Relaxed crystal structures

Ba2Mg6Si3 (P-62m), relaxed in r2SCAN:
{"group": "P-62m", "cell": {"a": 8.461, "c": 4.608}, "sites": [["Ba", "2c", "1/3", "2/3", 0], ["Mg", "3f", 0.2034, 0, 0], ["Mg", "3g", 0.7032, 0, 0.5], ["Si", "3g", 0.365, 0, 0.5]]}

Ba2Mg6Si3 (C2/m), relaxed in r2SCAN:
{"group": "C2/m", "cell": {"a": 14.71, "b": 4.611, "c": 9.408, "beta": 103.87}, "sites": [["Ba", "4i", 0.3513, 0, 0.4628], ["Mg", "4i", 0.5739, 0, 0.1422], ["Mg", "4i", 0.2029, 0, 0.0675], ["Mg", "4i", 0.9498, 0, 0.2502], ["Si", "2a", 0, 0, 0], ["Si", "4i", 0.7601, 0, 0.2209]]}

La3Mg4Si4 (Immm), relaxed in r2SCAN:
{"group": "Immm", "cell": {"a": 4.377, "b": 4.457, "c": 26.579}, "sites": [["La", "2a", 0, 0, 0], ["La", "4j", 0.5, 0, 0.3586], ["Mg", "4i", 0, 0, 0.2502], ["Mg", "4j", 0.5, 0, 0.0929], ["Si", "4i", 0, 0, 0.4557], ["Si", "4j", 0.5, 0, 0.1895]]}

La3Mg4Si4 (Immm), relaxed in r2SCAN:
{"group": "Immm", "cell": {"a": 15.104, "b": 7.354, "c": 4.518}, "sites": [["La", "2d", 0.5, 0, 0.5], ["La", "4e", 0.1198, 0, 0], ["Mg", "8n", 0.3317, 0.1941, 0], ["Si", "4f", 0.2157, 0.5, 0], ["Si", "4h", 0, 0.1707, 0.5]]}

SmMg2Si2 (P4/mmm), relaxed in r2SCAN:
{"group": "P4/mmm", "cell": {"a": 4.219, "c": 5.785}, "sites": [["Sm", "1a", 0, 0, 0], ["Mg", "2e", 0, 0.5, 0.5], ["Si", "2h", 0.5, 0.5, 0.1975]]}

MgPt2Si (Cmcm), relaxed in r2SCAN:
{"group": "Cmcm", "cell": {"a": 3.393, "b": 10.383, "c": 6.995}, "sites": [["Mg", "4c", 0, 0.0311, 0.25], ["Pt", "8f", 0, 0.3636, 0.0434], ["Si", "4c", 0, 0.7605, 0.25]]}

AcMg2Si2 (P4/mmm), relaxed in r2SCAN:
{"group": "P4/mmm", "cell": {"a": 4.42, "c": 5.877}, "sites": [["Ac", "1a", 0, 0, 0], ["Mg", "2e", 0, 0.5, 0.5], ["Si", "2h", 0.5, 0.5, 0.2006]]}
